Relaxed structures from a DFT study of a free-standing 1.07 nm thick (0001) film of Ru (P63/mmc); 5 atomic layers, with 7.9 Cl atoms/nm² adsorbed in an ordered layer on the top face

They can include metastable forms, forms that only their symmetry keeps from distorting, and reference structures, such as a clean host or a free molecule. Many lattices were held, and may come from another functional.

A film (1 Cl and 10 Ru atoms), relaxed in PBEsol:
11
Lattice="4.063 2.3458 0 -1.3543 2.3458 0 0 0 23.5" pbc="T T F"
Ru 0.114 3.193 7.617
Ru 2.831 3.198 7.604
Ru 0.116 1.63 9.638
Ru 1.475 3.979 9.644
Ru 0.12 3.197 11.776
Ru 2.821 3.192 11.764
Ru 0.118 1.631 13.905
Ru 1.476 3.98 13.909
Ru 0.108 3.189 15.942
Ru 2.812 3.187 15.957
Cl -1.102 2.491 17.854

A film (1 Cl and 10 Ru atoms), relaxed in r2SCAN:
11
Lattice="4.063 2.3458 0 -1.3543 2.3458 0 0 0 23.5" pbc="T T F"
Ru 0.117 3.195 7.572
Ru 2.829 3.197 7.56
Ru 0.115 1.63 9.61
Ru 1.474 3.978 9.621
Ru 0.12 3.196 11.77
Ru 2.823 3.193 11.757
Ru 0.118 1.631 13.918
Ru 1.476 3.98 13.924
Ru 0.107 3.189 15.971
Ru 2.809 3.185 15.983
Cl -1.099 2.493 17.925

A film (1 Cl and 10 Ru atoms), relaxed in PBEsol:
11
Lattice="4.063 2.3458 0 -1.3543 2.3458 0 0 0 23.5" pbc="T T F"
Ru 2.744 3.148 7.572
Ru 0.048 3.155 7.567
Ru 0.042 1.587 9.602
Ru 1.397 3.934 9.6
Ru 0.037 3.149 11.73
Ru 2.758 3.156 11.739
Ru 0.042 1.587 13.867
Ru 1.41 3.941 13.856
Ru 0.051 3.156 15.887
Ru 2.77 3.162 15.931
Cl 1.284 3.869 17.806

A film (1 Cl and 10 Ru atoms), relaxed in r2SCAN:
11
Lattice="4.063 2.3458 0 -1.3543 2.3458 0 0 0 23.5" pbc="T T F"
Ru 0.042 3.152 7.523
Ru 2.751 3.151 7.524
Ru 0.042 1.588 9.577
Ru 1.397 3.934 9.574
Ru 0.039 3.15 11.723
Ru 2.759 3.156 11.731
Ru 0.04 1.587 13.883
Ru 1.409 3.941 13.869
Ru 0.054 3.158 15.914
Ru 2.763 3.159 15.956
Cl 1.285 3.869 17.883
